Relaxed surfaces of PtNi2B (Pnma)

Miller indices refer to the conventional cell with roughly a = 5.5 Å, b = 6.7 Å, c = 4.6 Å. A slab's termination, or an adsorbate's site, needn't be the most stable one. Unless it was free, the lattice is the bulk crystal's, which may come from another functional.

A (010) slab (8 B, 16 Ni and 8 Pt atoms), relaxed in r2SCAN:
32
Lattice="4.4501 0 0 0 5.4243 0 0 0 27.0973" pbc="T T F"
Ni 1.557 0.955 7.244
Ni 0.668 3.667 7.244
Pt 3.824 0.158 8.334
Pt 2.851 2.87 8.334
B 0.391 2.073 8.399
B 1.834 4.785 8.399
Ni 1.564 0.968 9.677
Ni 0.661 3.68 9.677
Ni 3.801 1.751 10.546
Ni 2.874 4.463 10.546
B 2.626 0.613 11.82
Pt 1.642 2.541 11.826
B 4.049 3.325 11.82
Pt 0.583 5.253 11.826
Ni 3.791 1.749 13.09
Ni 2.884 4.461 13.09
Ni 1.566 0.963 14.007
Ni 0.659 3.675 14.007
Pt 3.867 0.171 15.271
B 0.401 2.099 15.278
Pt 2.808 2.883 15.271
B 1.824 4.812 15.278
Ni 1.576 0.961 16.551
Ni 0.649 3.674 16.551
Ni 3.789 1.745 17.421
Ni 2.886 4.457 17.421
B 2.616 0.639 18.699
B 4.059 3.351 18.699
Pt 1.599 2.554 18.764
Pt 0.626 5.266 18.764
Ni 3.782 1.758 19.853
Ni 2.893 4.47 19.853

A (010) slab with H2O added as an adsorbate (16 B, 2 H, 32 Ni, 1 O and 16 Pt atoms), relaxed in r2SCAN with the first 32 atoms held:
67
Lattice="4.4501 5.4243 0 -4.4501 5.4243 0 0 0 27.0973" pbc="T T F"
Ni 0.668 3.667 5.994
Ni -2.893 6.379 5.994
Ni 1.557 6.379 5.994
Ni 0.668 9.091 5.994
B 0.391 2.073 7.149
Pt -1.599 2.87 7.084
B -2.616 4.785 7.149
B 1.834 4.785 7.149
Pt -0.626 5.582 7.084
Pt 3.824 5.582 7.084
B 0.391 7.497 7.149
Pt -1.599 8.295 7.084
Ni 0.661 3.68 8.427
Ni -2.886 6.392 8.427
Ni 1.564 6.392 8.427
Ni 0.661 9.104 8.427
Ni -0.649 1.751 9.296
Ni -1.576 4.463 9.296
Ni 2.874 4.463 9.296
Ni -0.649 7.175 9.296
Pt 1.642 2.541 10.576
B -0.401 3.325 10.57
Pt -3.867 5.253 10.576
Pt 0.583 5.253 10.576
B -1.824 6.037 10.57
B 2.626 6.037 10.57
Pt 1.642 7.965 10.576
B -0.401 8.749 10.57
Ni -0.659 1.749 11.84
Ni -1.566 4.461 11.84
Ni 2.884 4.461 11.84
Ni -0.659 7.173 11.84
Ni 0.661 3.67 12.756
Ni -2.88 6.392 12.758
Ni 1.569 6.389 12.755
Ni 0.662 9.096 12.757
B 0.407 2.097 14.035
Pt -1.636 2.878 14.02
B -2.616 4.808 14.016
B 1.826 4.812 14.019
Pt -0.574 5.596 14.022
Pt 3.868 5.592 14.02
B 0.41 7.525 14.034
Pt -1.635 8.312 14.025
Ni 0.661 3.679 15.299
Ni -2.867 6.373 15.295
Ni 1.589 6.378 15.304
Ni 0.658 9.106 15.3
Ni -0.648 1.749 16.166
Ni -1.558 4.445 16.166
Ni 2.906 4.445 16.209
Ni -0.655 7.178 16.167
B -1.828 6.053 17.444
B 2.609 6.069 17.42
Pt 1.604 2.541 17.503
B -0.39 3.343 17.456
Pt -3.813 5.258 17.512
Pt 0.615 5.266 17.49
Pt 1.596 7.98 17.519
B -0.395 8.766 17.476
Ni -0.669 1.747 18.592
Ni -1.549 4.464 18.609
Ni 2.901 4.498 18.647
Ni -0.668 7.158 18.603
H 1.23 5.026 20.24
H 1.658 3.586 20.494
O 2.007 4.491 20.49

A (010) slab with NH3 added as an adsorbate (16 B, 3 H, 1 N, 32 Ni and 16 Pt atoms), relaxed in r2SCAN with the first 32 atoms held:
68
Lattice="4.4501 5.4243 0 -4.4501 5.4243 0 0 0 27.0973" pbc="T T F"
Ni 0.668 3.667 5.994
Ni -2.893 6.379 5.994
Ni 1.557 6.379 5.994
Ni 0.668 9.091 5.994
B 0.391 2.073 7.149
Pt -1.599 2.87 7.084
B -2.616 4.785 7.149
B 1.834 4.785 7.149
Pt -0.626 5.582 7.084
Pt 3.824 5.582 7.084
B 0.391 7.497 7.149
Pt -1.599 8.295 7.084
Ni 0.661 3.68 8.427
Ni -2.886 6.392 8.427
Ni 1.564 6.392 8.427
Ni 0.661 9.104 8.427
Ni -0.649 1.751 9.296
Ni -1.576 4.463 9.296
Ni 2.874 4.463 9.296
Ni -0.649 7.175 9.296
Pt 1.642 2.541 10.576
B -0.401 3.325 10.57
Pt -3.867 5.253 10.576
Pt 0.583 5.253 10.576
B -1.824 6.037 10.57
B 2.626 6.037 10.57
Pt 1.642 7.965 10.576
B -0.401 8.749 10.57
Ni -0.659 1.749 11.84
Ni -1.566 4.461 11.84
Ni 2.884 4.461 11.84
Ni -0.659 7.173 11.84
Ni 0.662 3.671 12.758
Ni -2.881 6.389 12.754
Ni 1.57 6.391 12.76
Ni 0.66 9.092 12.757
B 0.409 2.1 14.035
Pt -1.636 2.89 14.028
B -2.627 4.812 14.015
B 1.834 4.807 14.018
Pt -0.585 5.589 14.019
Pt 3.877 5.594 14.019
B 0.405 7.52 14.035
Pt -1.638 8.302 14.021
Ni 0.656 3.679 15.305
Ni -2.861 6.375 15.303
Ni 1.583 6.372 15.294
Ni 0.663 9.1 15.302
Ni -0.651 1.742 16.162
Ni 2.897 4.446 16.164
Ni -1.541 4.45 16.223
Ni -0.646 7.168 16.159
B -1.846 6.075 17.419
B -0.375 8.766 17.445
Pt 1.603 2.554 17.521
B -0.384 3.342 17.457
Pt -3.834 5.264 17.498
Pt 0.657 5.258 17.521
B 2.645 6.045 17.46
Pt 1.615 7.958 17.503
Ni -0.652 1.749 18.601
Ni 2.912 4.442 18.61
Ni -1.554 4.497 18.644
Ni -0.657 7.17 18.58
N -2.095 4.521 20.549
H -2.813 5.236 20.623
H -2.529 3.627 20.76
H -1.369 4.706 21.232
